Relaxed point defects in La3BiO4Se3 (Amm2)

Each is one defect in a periodic cell, named by the atoms that it adds and removes. Nearby atoms may have rearranged, and its site needn't be the most stable one. Unless it was free, the lattice is the bulk crystal's, which may come from another functional.

One interstitial Se atom (Bi5La15O20Se16, charge +1, atomic moments summing to 0.7 μB), loosely relaxed in r2SCAN:
56
Lattice="-8.4951 -2.0346 6.6335 -8.4951 -2.0346 -6.6335 8.4951 -8.1382 0" pbc="T T T"
Se -2.856 -8.087 -4.834
Se -5.294 -7.744 -4.744
Se -5.462 -4.165 -4.746
Se -0.005 -8.164 -4.146
Se -8.488 -4.062 -4.135
La 1.973 -6.091 -2.554
La -2.01 -2.071 -2.55
La -2.085 -10.168 -2.468
La -10.544 -6.076 -2.517
La -2.047 -6.115 -2.514
La -6.527 -2.056 -2.543
La -6.565 -6.101 -2.374
La -6.546 -10.159 -2.123
O -4.266 -2.067 -1.614
O -4.287 -6.122 -1.515
O -4.269 -10.17 -1.421
O 2.088 -8.143 -1.378
O -10.65 -8.113 -1.3
O -2.133 -4.096 -1.273
O -0.054 -10.167 -1.191
O -2.184 -8.128 -1.249
O -0.033 -6.113 -1.197
O -10.663 -4.056 -1.23
O -6.432 -4.052 -1.198
O 2.07 -4.091 -1.213
O -8.587 -6.076 -1.121
O -14.952 -4.114 -1.057
O -0.069 -2.07 -1.128
O -8.617 -10.159 -1.044
O -6.464 -8.083 -1.041
Bi 4.265 -8.142 -0.563
Bi -4.26 -4.111 -0.377
Bi -4.255 -8.096 -0.227
Bi -12.75 -4.091 -0.238
La -0.054 -8.135 -0.058
La -0.071 -4.102 -0.001
La -8.568 -4.037 0.006
La -0.132 -0.038 0.039
La -8.665 -8.097 0.063
Se 2.534 -8.119 1.693
Se -2.914 -10.161 1.833
Se -11.471 -6.122 1.822
Se -2.992 -6.054 1.826
Se -2.863 -2.043 1.797
Se -5.413 -10.192 1.863
Se -5.484 -6.059 1.889
Se -5.304 -2.384 1.886
Se -8.485 -6.09 2.497
Se 0.02 -6.071 2.535
Se -8.449 -2.071 2.511
La -1.997 -8.108 4.082
La -6.551 -4.072 4.236
O -4.264 -8.115 5.013
O -4.287 -4.036 5.105
O -2.089 -10.18 5.292
Bi -4.274 -6.066 6.233

One interstitial Se atom (Bi5La15O20Se16, charge -3, atomic moments summing to 0.7 μB), loosely relaxed in r2SCAN:
56
Lattice="-8.4951 -2.0346 6.6335 -8.4951 -2.0346 -6.6335 8.4951 -8.1382 0" pbc="T T T"
Se -3.028 -8.236 -4.735
Se -5.352 -4.067 -4.698
Se -0.114 -8.123 -4.123
Se -8.295 -4.091 -4.024
La -6.44 -6.13 -2.514
La -2.04 -6.097 -2.473
La 2.018 -5.997 -2.503
La -6.517 -2 -2.537
La -6.463 -10.182 -2.421
La -2.047 -10.171 -2.421
La -10.485 -6.06 -2.34
O -4.239 -1.985 -1.759
O -4.232 -6.285 -1.654
O 2.048 -8.019 -1.415
O -6.343 -4.115 -1.351
O -4.252 -9.979 -1.345
O 6.365 -8.066 -1.279
O -2.093 -4.052 -1.328
O -0.048 -10.137 -1.247
O -6.413 -8.155 -1.186
O 0.007 -2.001 -1.164
O -8.492 -10.149 -1.123
O -10.542 -8.093 -1.133
O -2.083 -8.134 -1.145
O -8.442 -6.086 -1.104
O -0.013 -6.056 -1.14
O -14.945 -4.053 -1.094
O 2.059 -3.992 -1.125
O -10.467 -4.035 -0.992
Bi 4.189 -8.299 -0.31
Bi -4.223 -8.05 -0.254
Bi -12.692 -4.038 -0.319
Bi -4.317 -3.809 -0.296
La -8.462 -8.117 0.041
La 0.083 -8.128 -0.021
La 8.393 -8.118 0.024
La -8.337 -4.004 0.03
La -0.101 -4.028 0.009
Se -6.12 -1.977 0.895
Se -2.561 -1.911 1.1
Se -5.651 -10.119 1.831
Se -11.375 -6.083 1.849
Se -3.17 -10.1 1.941
Se 2.971 -6.227 1.871
Se -5.425 -5.882 1.888
Se -2.933 -5.911 1.902
Se 0.001 -6.09 2.536
Se -8.398 -6.039 2.521
Se -0.211 -10.132 2.624
Se -4.133 -2.047 3.335
La -10.475 -4.022 4.085
La -2.042 -8.077 4.157
La -6.449 -4.018 4.223
O -4.267 -7.854 4.953
O -4.237 -4.212 5.305
Bi -4.27 -6.132 6.394

La in place of one Bi atom (Bi4La16O20Se15, charge -2), loosely relaxed in r2SCAN:
55
Lattice="-8.4951 -2.0346 6.6335 -8.4951 -2.0346 -6.6335 8.4951 -8.1382 0" pbc="T T T"
La -8.464 -2.067 -6.608
Se -6.021 -4.177 -5.115
Se -2.869 -8.177 -4.82
Se 0.022 -8.135 -4.068
Se -8.948 -4.041 -4.106
La -2.09 -10.162 -2.453
La -10.548 -6.135 -2.464
La -6.478 -6.092 -2.52
La -1.975 -6.094 -2.499
La -6.533 -2.037 -2.474
La -2.006 -2.046 -2.508
La -6.48 -10.151 -2.436
La 2.091 -6.097 -2.417
O -4.263 -2.053 -1.558
O -4.279 -10.099 -1.459
O -4.233 -6.108 -1.548
O -10.561 -8.146 -1.263
O -6.383 -4.078 -1.262
O -2.119 -4.055 -1.273
O 2.063 -8.193 -1.19
O 6.412 -8.225 -1.173
O -6.384 -8.084 -1.18
O -2.119 -8.104 -1.224
O -8.479 -6.09 -1.207
O 2.106 -4.073 -1.174
O -14.887 -4.042 -1.22
O -10.631 -4.049 -1.167
O -0.012 -2.046 -1.2
O -8.497 -10.179 -1.103
O -0.003 -6.085 -1.136
O -8.521 -2.045 -1.143
Bi 4.256 -8.168 -0.305
Bi -4.259 -8.07 -0.287
Bi -4.243 -4.048 -0.284
La -12.751 -4.076 -0.128
La -8.583 -8.101 0.027
La -0.02 -8.132 0.015
Bi -12.775 -7.804 0.011
La -8.545 -4.1 0.005
La 0.062 -4.035 0.038
Se -10.967 -6.219 1.541
Se -2.668 -6.087 1.731
Se -5.801 -2.08 1.785
Se -5.573 -10.165 1.882
Se -3.066 -10.161 1.924
Se 3.123 -6.145 1.908
Se -5.217 -6.082 1.988
Se -3.279 -2.084 2.001
Se -0.194 -10.169 2.524
Se -8.008 -6.084 2.486
Se 0.24 -6.104 2.512
La -2.056 -8.135 4.206
La -6.443 -4.07 4.182
O -4.227 -8.433 5.017
O -4.249 -4.065 5.164

La in place of one Bi atom (Bi4La16O20Se15, charge -1, atomic moments summing to 0.7 μB), relaxed in r2SCAN:
55
Lattice="-8.4951 -2.0346 6.6335 -8.4951 -2.0346 -6.6335 8.4951 -8.1382 0" pbc="T T T"
La -8.486 -2.05 -6.625
Se -5.804 -4.134 -4.96
Se -2.915 -8.157 -4.792
Se 0.017 -8.14 -4.097
Se -8.756 -4.06 -4.115
La -6.48 -10.156 -2.459
La -2.059 -10.168 -2.471
La -10.53 -6.117 -2.474
La -6.482 -6.099 -2.506
La -1.989 -6.098 -2.494
La -2.011 -2.051 -2.5
La -6.504 -2.043 -2.488
La 2.072 -6.108 -2.442
O -4.267 -10.102 -1.487
O -4.238 -6.103 -1.536
O -4.256 -2.056 -1.546
O 2.086 -8.179 -1.205
O 6.4 -8.195 -1.195
O -10.6 -8.139 -1.228
O -6.389 -8.103 -1.186
O -2.105 -8.118 -1.223
O -8.493 -6.1 -1.174
O -14.899 -4.051 -1.214
O -10.611 -4.056 -1.182
O -6.382 -4.08 -1.248
O -2.113 -4.066 -1.239
O 2.13 -4.071 -1.175
O -8.504 -2.043 -1.154
O -0.003 -2.05 -1.171
O -8.505 -10.168 -1.129
O 0.007 -6.095 -1.142
Bi -4.258 -8.098 -0.302
Bi 4.253 -8.144 -0.305
Bi -4.246 -4.059 -0.293
La -12.75 -4.068 -0.162
La -8.555 -8.12 0.019
La -0.006 -8.139 0.007
La -8.52 -4.083 0.003
La 0.035 -4.06 0.022
Se -11.162 -6.161 1.672
Se -2.799 -6.09 1.807
Se -5.686 -2.049 1.825
Se -5.539 -10.158 1.875
Se -3.039 -10.159 1.903
Se -5.325 -6.098 1.948
Se 3.083 -6.13 1.89
Se -3.164 -2.072 1.941
Se -0.114 -10.174 2.521
Se -8.224 -6.102 2.516
Se 0.13 -6.105 2.521
La -2.052 -8.139 4.19
La -6.466 -4.062 4.16
O -4.237 -8.32 5.074
O -4.253 -4.09 5.147
Bi -4.273 -5.914 6.486

La in place of one O atom (Bi5La16O19Se15, charge +3), loosely relaxed in r2SCAN:
55
Lattice="-8.4951 -2.0346 6.6335 -8.4951 -2.0346 -6.6335 8.4951 -8.1382 0" pbc="T T T"
Se -3.056 -8.155 -4.845
Se -5.016 -4.026 -4.601
Se -7.875 -4.116 -4.531
Se 0.021 -8.152 -4.201
La -2.068 -6.129 -2.655
La -6.744 -1.989 -2.734
La -2.3 -10.168 -2.546
La -6.493 -10.107 -2.469
La 2.007 -6.216 -2.42
La -6.52 -6.017 -2.394
O -4.285 -5.965 -1.542
O -4.379 -10.081 -1.373
O -2.34 -8.089 -1.36
O -10.819 -4.083 -1.364
O -2.055 -4.082 -1.364
O -8.654 -6.05 -1.267
O 0.022 -2.059 -1.278
O -0.227 -10.174 -1.173
O -8.539 -10.132 -1.227
O -6.46 -8.042 -1.173
O -0.094 -6.18 -1.25
O 2.127 -4.159 -1.21
O -14.909 -4.07 -1.188
O 1.951 -8.401 -1.013
O -6.563 -3.817 -1.019
Bi 4.537 -8.038 -0.301
Bi -3.971 -4.153 -0.337
Bi -12.886 -4.074 -0.261
Bi -4.4 -8.115 -0.229
La -8.641 -8.106 -0.064
La 0.011 -4.13 -0.079
La -0.479 -8.079 -0.024
La -8.961 -4.133 -0.039
La -6.257 -2.041 0.459
Se -2.934 -10.181 1.807
Se -10.98 -6.083 1.768
Se -2.88 -6.112 1.766
Se -1.822 -2.037 1.751
Se -5.425 -10.171 1.897
Se -5.387 -6.126 1.932
Se 2.941 -6.082 1.921
Se -8.269 -6.126 2.429
Se 0.069 -6.08 2.469
Se -8.36 -2.043 2.474
Se -4.505 -2.021 2.668
La -2.027 -8.086 4.046
La -10.382 -4.084 4.048
La -2.237 -4.107 4.069
La -6.423 -4.108 4.15
O -4.261 -8.293 5.097
O -2.059 -10.179 5.291
O -2.232 -6.135 5.332
O -4.323 -4.147 5.279
Bi -4.313 -6.101 6.411
La -0.004 -10.148 6.553

La in place of one O atom (Bi5La16O19Se15, charge -1, atomic moments summing to 1.4 μB), loosely relaxed in r2SCAN:
55
Lattice="-8.4951 -2.0346 6.6335 -8.4951 -2.0346 -6.6335 8.4951 -8.1382 0" pbc="T T T"
Se -2.976 -8.411 -4.839
Se -5.503 -4.152 -4.656
Se -0.138 -8.164 -4.158
Se -8.521 -4.125 -4.023
La -2.099 -6.221 -2.696
La -6.528 -6.317 -2.629
La -6.756 -1.963 -2.597
La -2.227 -10.242 -2.484
La 1.911 -6.106 -2.453
La -10.585 -6.104 -2.378
La -6.459 -10.25 -2.208
O -4.348 -6.265 -1.779
O -1.996 -4.167 -1.602
O -0.256 -10.142 -1.274
Bi 4.481 -8.196 -1.25
O -2.292 -8.132 -1.314
O -4.308 -10.055 -1.236
O -10.547 -8.165 -1.183
O -0.135 -6.17 -1.217
O 0.012 -2.092 -1.225
O -8.516 -10.144 -1.103
O 1.881 -8.288 -1.076
O -6.432 -8.123 -1.143
O -8.416 -6.039 -1.148
O 2.021 -4.217 -1.089
O -10.629 -4.126 -1.095
O -15.022 -4.117 -0.902
Bi -4.16 -4.03 -0.868
O -6.418 -3.128 -0.51
Bi -4.301 -8.076 -0.167
Bi -12.76 -3.966 -0.166
La -0.204 -4.108 -0.053
La 8.329 -8.176 0.013
La -8.49 -8.108 0.04
La -0.371 -8.144 -0.045
La -8.613 -3.986 0.049
Se -2.755 -2.03 0.518
La -5.666 -1.445 0.92
Se -2.559 -10.145 1.55
Se -5.71 -10.096 1.835
Se -11.527 -6.161 1.808
Se -2.956 -5.914 1.802
Se 3.04 -6.491 1.908
Se -5.432 -5.923 1.89
Se -8.397 -6.114 2.452
Se 0.059 -6.13 2.472
Se -7.982 -2.033 2.511
Se -4.343 -2.141 3.376
La -10.284 -4.104 3.898
La -1.875 -7.989 3.954
La -6.367 -4.134 4.363
O -4.199 -7.971 4.758
O -1.846 -10.08 4.953
O -4.237 -4.399 5.324
Bi -4.216 -6.298 6.355

La in place of one Se atom (Bi5La16O20Se14, charge +1), loosely relaxed in r2SCAN:
55
Lattice="-8.4951 -2.0346 6.6335 -8.4951 -2.0346 -6.6335 8.4951 -8.1382 0" pbc="T T T"
Se -2.896 -8.244 -4.868
Se -5.552 -4.055 -4.717
Se 0.14 -8.109 -4.16
Se -8.664 -4.085 -4.152
La -2.138 -10.231 -2.557
La -2.008 -6.126 -2.639
La -6.639 -2.076 -2.611
La -10.554 -6.126 -2.471
La -6.517 -6.064 -2.468
La -1.941 -2.06 -2.477
La -6.388 -10.173 -2.431
La 2.029 -6.087 -2.438
O -4.259 -6 -1.61
O -4.249 -10.137 -1.383
O -2.246 -8.107 -1.368
O -4.321 -2.205 -1.405
O -0.166 -10.174 -1.193
O -8.396 -10.139 -1.161
O -6.34 -8.084 -1.215
O -8.48 -6.079 -1.172
O -0.045 -6.126 -1.215
O -14.84 -4.092 -1.17
O -10.673 -4.108 -1.2
O -2.068 -4.089 -1.205
O 2.088 -4.108 -1.151
O 0.049 -2.071 -1.165
O -10.507 -8.106 -1.145
Bi 4.388 -8.029 -1.074
O 1.923 -8.351 -0.986
O -6.482 -3.867 -0.982
Bi -4.285 -8.207 -0.251
Bi -4.059 -4.306 -0.303
Bi -12.74 -4.11 -0.246
La -8.443 -8.118 0.014
La -0.334 -8.1 -0.046
La -16.919 -4.072 0.009
La -8.682 -4.082 0.009
La 0.064 -4.095 0.011
La -5.807 -1.787 0.628
Se -2.824 -10.128 1.802
Se -5.336 -10.122 1.876
Se 3.137 -6.301 1.865
Se -5.477 -6.088 1.899
Se -2.971 -6.086 1.859
Se -11.564 -6.026 1.944
Se -8.161 -2.024 2.433
Se -8.489 -6.096 2.513
Se 0.071 -6.11 2.497
Se -4.064 -2.184 2.747
La -1.889 -8.054 4.13
La -6.369 -4.109 4.226
O -4.171 -7.726 4.958
O -1.824 -10.169 5.318
O -4.224 -4.176 5.287
Bi -4.167 -6.127 6.426

La in place of one Se atom (Bi5La16O20Se14, charge +3), relaxed in r2SCAN:
55
Lattice="-8.4951 -2.0346 6.6335 -8.4951 -2.0346 -6.6335 8.4951 -8.1382 0" pbc="T T T"
Se -2.913 -8.146 -4.839
Se -5.529 -4.093 -4.775
Se 0.157 -8.125 -4.174
Se -8.636 -4.057 -4.18
La -6.621 -2.061 -2.702
La -10.582 -6.088 -2.566
La -1.958 -6.111 -2.603
La -6.388 -10.151 -2.488
La -2.108 -10.209 -2.549
La 2.049 -6.194 -2.408
La -6.53 -6.011 -2.402
La -2.086 -2.054 -2.404
O -4.23 -6.051 -1.549
O -4.257 -10.132 -1.398
O -2.219 -8.112 -1.369
O -4.291 -2.08 -1.38
O -10.612 -8.14 -1.286
O -10.715 -4.086 -1.274
O -8.435 -10.163 -1.207
O -0.09 -10.176 -1.154
O -6.362 -8.089 -1.196
O 6.478 -8.108 -1.202
O -8.566 -6.085 -1.189
O -0.008 -6.121 -1.206
O -14.828 -4.073 -1.221
O -2.038 -4.115 -1.178
O 2.181 -4.113 -1.228
O 0.034 -2.041 -1.193
O 2.019 -8.298 -0.993
O -6.504 -3.92 -1.001
Bi -4.304 -8.199 -0.268
Bi -12.772 -4.078 -0.274
Bi 4.569 -7.805 -0.201
Bi -3.965 -4.388 -0.221
La -8.509 -8.126 -0.032
La -0.309 -8.091 -0.029
La -16.864 -4.075 -0.02
La -8.81 -4.121 0.023
La 0.139 -4.07 -0.01
La -5.955 -2.024 0.39
Se -2.746 -10.182 1.839
Se -2.954 -6.118 1.824
Se -5.238 -10.169 1.948
Se -11.515 -6.088 1.885
Se -5.496 -6.128 1.906
Se 3.035 -6.089 1.919
Se -8.165 -2.009 2.426
Se -8.458 -6.113 2.488
Se 0.118 -6.084 2.469
Se -4.089 -2.025 2.529
La -1.891 -8.096 4.088
La -6.409 -4.088 4.14
O -4.164 -8.166 5.106
O -4.244 -4.119 5.207
Bi -4.203 -6.024 6.362

La in place of one Se atom (Bi5La16O20Se14, charge +2, atomic moments summing to 0.7 μB), relaxed in r2SCAN:
55
Lattice="-8.4951 -2.0346 6.6335 -8.4951 -2.0346 -6.6335 8.4951 -8.1382 0" pbc="T T T"
Se -2.916 -8.235 -4.895
Se -5.536 -4.064 -4.738
Se 0.15 -8.118 -4.157
Se -8.648 -4.07 -4.157
La -2.13 -10.224 -2.56
La -1.986 -6.133 -2.646
La -6.621 -2.06 -2.647
La -6.38 -10.162 -2.456
La -10.567 -6.109 -2.527
La -1.988 -2.057 -2.46
La 2.035 -6.112 -2.435
La -6.514 -6.04 -2.445
O -4.237 -6.029 -1.578
O -4.251 -10.133 -1.38
O -2.239 -8.113 -1.371
O -4.278 -2.095 -1.391
O -0.129 -10.175 -1.156
O -8.406 -10.145 -1.177
O -10.537 -8.107 -1.208
O -6.34 -8.085 -1.212
O -8.508 -6.074 -1.185
O -0.028 -6.13 -1.217
O -14.838 -4.079 -1.179
O -10.699 -4.097 -1.24
O -2.045 -4.109 -1.215
O 2.121 -4.104 -1.182
O 0.04 -2.056 -1.17
O 1.988 -8.352 -0.964
O -6.472 -3.878 -0.99
Bi 4.439 -7.968 -0.645
Bi -4.285 -8.197 -0.26
Bi -3.992 -4.337 -0.278
Bi -12.758 -4.108 -0.252
La -8.466 -8.116 -0.009
La -0.323 -8.09 -0.037
La -16.903 -4.07 -0.001
La -8.761 -4.109 0.007
La 0.097 -4.083 0.002
La -5.948 -1.993 0.554
Se -2.793 -10.145 1.836
Se -2.971 -6.087 1.828
Se 3.097 -6.206 1.874
Se -11.541 -6.051 1.919
Se -5.492 -6.082 1.891
Se -5.287 -10.14 1.954
Se -8.472 -6.097 2.502
Se 0.086 -6.1 2.487
Se -8.192 -2.018 2.46
Se -4.106 -2.138 2.651
La -1.886 -8.059 4.111
La -6.382 -4.096 4.201
O -4.172 -7.863 4.98
O -1.904 -10.159 5.339
O -4.228 -4.149 5.254
Bi -4.176 -6.104 6.379

Bi in place of one La atom (Bi6La14O20Se15, charge -2), loosely relaxed in r2SCAN:
55
Lattice="-8.4951 -2.0346 6.6335 -8.4951 -2.0346 -6.6335 8.4951 -8.1382 0" pbc="T T T"
La -8.481 -2.041 -6.618
Se -2.712 -8.12 -4.866
Se -5.771 -4.082 -4.862
Se -5.229 -8.104 -4.664
Se -3.259 -4.098 -4.657
Se 0.178 -8.141 -4.125
Se -8.696 -4.091 -4.141
La -6.392 -10.176 -2.451
La -10.496 -6.114 -2.522
La -6.447 -6.059 -2.492
La -2.042 -6.127 -2.482
La 2.005 -6.118 -2.52
La -2.022 -10.183 -2.448
La -2.11 -2.036 -2.445
Bi -6.427 -2.007 -2.344
O -4.211 -10.38 -1.573
O -4.323 -1.82 -1.574
O -4.253 -6.093 -1.482
O -2.097 -8.155 -1.261
O -10.604 -8.127 -1.271
O 2.116 -4.093 -1.285
O -6.331 -8.137 -1.195
O 2.082 -8.118 -1.173
O 6.4 -8.105 -1.206
O -8.485 -6.103 -1.213
O 0.017 -6.106 -1.2
O -14.902 -4.123 -1.217
O -10.577 -4.141 -1.183
O -2.157 -4.064 -1.186
O -6.374 -3.994 -1.25
O -8.473 -10.158 -1.137
O 0.008 -10.169 -1.098
O -0.023 -2.06 -1.143
Bi 4.23 -8.115 -0.292
Bi -12.722 -4.087 -0.313
Bi -4.297 -7.922 -0.076
La -8.419 -8.102 0.01
La -0.101 -8.109 0.036
Bi -4.209 -4.313 -0.046
La -8.425 -4.094 0.022
La -0.072 -4.107 0.011
Se -6.009 -6.13 1.44
Se -2.503 -6.082 1.473
Se -2.903 -10.174 1.842
Se -5.592 -2.037 1.849
Se -5.411 -10.171 1.879
Se -3.075 -2.034 1.881
Se -8.907 -6.089 2.538
Se 0.41 -6.118 2.55
Se -8.505 -2.044 2.571
La -6.532 -4.079 4.141
La -1.971 -8.136 4.155
O -4.244 -8.135 5.069
O -4.261 -4.096 5.058
Bi -4.259 -6.088 6.328

Bi in place of one La atom (Bi6La14O20Se15, charge -4), loosely relaxed in r2SCAN:
55
Lattice="-8.4951 -2.0346 6.6335 -8.4951 -2.0346 -6.6335 8.4951 -8.1382 0" pbc="T T T"
Se -6.148 -3.823 -5.31
Se -3.038 -8.099 -4.752
Se -0.167 -8.2 -4.047
Se -8.478 -4.272 -3.489
La -6.481 -10.169 -2.495
La -2.024 -10.247 -2.47
La -6.528 -2.057 -2.512
La -2.033 -2.077 -2.54
La -6.437 -6.158 -2.386
La -10.451 -6.136 -2.358
La -1.975 -6.119 -2.399
La 2.078 -6.13 -2.402
O -4.257 -9.898 -1.765
O -4.195 -6.305 -1.611
O -4.256 -2.056 -1.535
O 2.039 -8.185 -1.289
O 6.352 -8.152 -1.253
O -2.041 -4.069 -1.275
O -0.011 -2.019 -1.276
O -6.429 -8.188 -1.156
O -10.621 -4.08 -1.165
O -6.245 -4.101 -1.177
O 2.095 -4.024 -1.177
O -8.507 -10.23 -1.134
O -2.02 -8.167 -1.145
O -10.565 -8.147 -1.122
O -8.494 -2.068 -1.126
O -8.431 -6.199 -0.972
O 0.029 -6.068 -1.036
Bi -4.207 -8.189 -0.376
Bi 4.414 -8.417 -0.09
Bi -4.301 -3.855 -0.078
La 0.098 -8.182 0.028
Bi -12.747 -4.388 -0.013
La -8.505 -4.097 0.034
La -8.49 -8.225 0.112
La -0.003 -3.983 0.055
Se -2.412 -1.843 1.379
Se -5.931 -2.124 1.51
Se -11.106 -5.886 1.55
Se -5.762 -10.128 1.798
Se 2.953 -6.045 1.839
Se -5.308 -6.09 1.93
Se -2.815 -6.027 1.867
Se -3.254 -10.135 1.987
Se -0.411 -10.164 2.492
Se -8.195 -6.195 2.621
Se 0.057 -6.141 2.591
La -6.459 -4.081 4.096
La -2.066 -8.126 4.209
O -4.245 -7.873 5.069
O -4.245 -4.092 5.07
O -6.521 -2.029 5.232
Bi -4.284 -6.08 6.382
Bi -8.388 -2.145 6.527

Bi in place of one La atom (Bi6La14O20Se15, charge -1, atomic moments summing to 0.7 μB), relaxed in r2SCAN:
55
Lattice="-8.4951 -2.0346 6.6335 -8.4951 -2.0346 -6.6335 8.4951 -8.1382 0" pbc="T T T"
La -8.48 -2.04 -6.628
Se -2.829 -8.127 -4.819
Se -5.669 -4.061 -4.806
Se 0.084 -8.131 -4.13
Se -8.632 -4.098 -4.142
La -6.416 -10.178 -2.469
La -2.014 -10.181 -2.467
La -10.503 -6.11 -2.504
La -6.457 -6.066 -2.496
La -2.029 -6.122 -2.488
La 2.015 -6.116 -2.514
La -2.084 -2.032 -2.465
Bi -6.423 -2.019 -2.374
O -4.223 -10.306 -1.549
O -4.251 -6.094 -1.48
O -4.315 -1.909 -1.543
O 2.115 -4.085 -1.264
O -8.476 -10.163 -1.151
O -10.599 -8.129 -1.24
O -6.335 -8.134 -1.212
O -2.107 -8.149 -1.241
O 2.098 -8.142 -1.199
O 6.393 -8.124 -1.21
O -8.469 -6.101 -1.187
O 0.009 -6.107 -1.181
O -14.892 -4.105 -1.229
O -10.579 -4.112 -1.194
O -2.151 -4.064 -1.193
O -6.359 -4.007 -1.24
O -0.013 -2.05 -1.162
O -8.481 -2.036 -1.124
Bi 4.233 -8.128 -0.291
Bi -12.732 -4.068 -0.312
Bi -4.278 -8.017 -0.175
Bi -4.226 -4.203 -0.151
La -8.441 -8.122 0.002
La -0.063 -8.128 0.014
La -8.449 -4.079 0.014
La -0.035 -4.084 -0.004
Se -5.838 -6.133 1.593
Se -2.656 -6.097 1.642
Se -5.441 -10.179 1.881
Se -2.941 -10.175 1.855
Se -11.649 -6.122 1.924
Se 3.138 -6.076 1.91
Se -5.565 -2.03 1.853
Se -3.055 -2.039 1.878
Se -8.756 -6.105 2.524
Se 0.241 -6.111 2.524
Se -8.512 -2.039 2.543
La -6.505 -4.081 4.128
La -1.997 -8.134 4.155
O -4.249 -8.144 5.089
O -4.256 -4.082 5.081
Bi -4.255 -6.088 6.334

Bi in place of one La atom (Bi6La14O20Se15, charge -3, atomic moments summing to 0.7 μB), loosely relaxed in r2SCAN:
55
Lattice="-8.4951 -2.0346 6.6335 -8.4951 -2.0346 -6.6335 8.4951 -8.1382 0" pbc="T T T"
Se -6.027 -3.905 -5.236
Se -2.965 -8.095 -4.758
Se -0.11 -8.146 -4.039
Se -8.657 -4.204 -3.842
La -6.452 -10.158 -2.476
La -2.052 -10.207 -2.455
La -6.475 -6.122 -2.471
La -6.534 -2.051 -2.53
La -2.023 -2.07 -2.508
La -10.496 -6.119 -2.421
La -1.972 -6.107 -2.403
La 2.093 -6.125 -2.422
O -4.262 -9.863 -1.728
O -4.224 -6.227 -1.603
O -4.257 -2.054 -1.522
O 2.115 -8.187 -1.254
O -6.326 -4.095 -1.265
O -10.576 -8.16 -1.18
O 6.368 -8.196 -1.166
O -6.439 -8.128 -1.177
O -2.034 -8.128 -1.152
O -10.592 -4.069 -1.189
O -2.069 -4.056 -1.23
O 2.138 -4.052 -1.173
O -8.488 -2.064 -1.157
O -0.007 -2.02 -1.205
O -8.496 -10.233 -1.109
O -8.453 -6.146 -1.099
O 0.048 -6.078 -1.063
Bi -4.232 -8.133 -0.364
Bi 4.312 -8.301 -0.178
Bi -4.303 -3.94 -0.168
La 0.08 -8.177 0.023
Bi -12.678 -4.407 0.018
La -8.517 -4.098 0.035
La -8.512 -8.168 0.072
La 0.04 -4.012 0.059
Se -10.988 -5.918 1.518
Se -6.019 -2.127 1.53
Se -2.941 -2.019 1.738
Se -5.732 -10.128 1.8
Se -2.762 -6.073 1.841
Se 3.016 -6.072 1.849
Se -3.22 -10.163 1.976
Se -5.258 -6.089 1.97
Se -0.374 -10.176 2.499
Se -8.13 -6.167 2.61
Se 0.106 -6.155 2.571
La -6.437 -4.072 4.124
La -2.05 -8.159 4.231
O -4.24 -4.095 5.107
O -4.227 -8.042 5.166
O -6.5 -2.025 5.283
Bi -4.261 -6.089 6.414
Bi -8.321 -2.113 6.554

Bi in place of one O atom (Bi6La15O19Se15, charge +1), loosely relaxed in r2SCAN:
55
Lattice="-8.4951 -2.0346 6.6335 -8.4951 -2.0346 -6.6335 8.4951 -8.1382 0" pbc="T T T"
Se -5.801 -4.563 -4.89
Se -2.956 -8.199 -4.831
Se -3.345 -4.503 -4.615
Se 0.007 -8.099 -4.153
Se -8.553 -4.083 -4.197
La -6.477 -2.024 -2.653
La -2.056 -10.164 -2.498
La -6.45 -10.107 -2.521
La -6.518 -6.193 -2.519
La -1.98 -6.157 -2.457
La -10.545 -6.113 -2.549
La 1.924 -6.011 -2.529
La -2.014 -2.04 -2.529
O -4.276 -9.85 -1.744
O -4.246 -6.099 -1.602
O -4.281 -2.041 -1.632
O 2.091 -8.127 -1.35
O 6.209 -8.112 -1.396
O -10.418 -4.059 -1.4
O -6.313 -4.071 -1.393
O -2.109 -4.046 -1.262
O 1.998 -4.035 -1.277
O -10.562 -8.163 -1.227
O -6.461 -8.159 -1.247
O -2.036 -8.141 -1.182
O -8.469 -6.117 -1.176
O -8.398 -2.033 -1.231
O -8.505 -10.292 -1.138
O -0.005 -6.089 -1.138
O -0.055 -1.9 -1.142
Bi -4.237 -8.086 -0.424
Bi 4.099 -8.116 -0.41
Bi -4.231 -4.046 -0.389
La -8.223 -4.06 -0.082
La -8.507 -8.155 -0.012
La 0.052 -8.165 -0.027
La -0.038 -4.026 -0.012
La 7.848 -8.107 0.166
Bi -14.388 -4.041 0.539
Bi -11.518 -4.222 0.575
Se -5.537 -9.683 1.812
Se 3.046 -6.239 1.805
Se -5.605 -5.965 1.807
Se -3.121 -6.029 1.822
Se -5.518 -2.014 1.815
Se -2.997 -2.02 1.773
Se -3.098 -9.893 1.879
Se -8.64 -6.069 2.457
Se -0.014 -6.126 2.464
Se -8.533 -2.066 2.464
La -1.986 -8.072 4.072
La -6.469 -4.115 4.123
O -4.269 -4.35 4.914
O -4.297 -8.126 4.979
Bi -4.25 -6.16 6.175
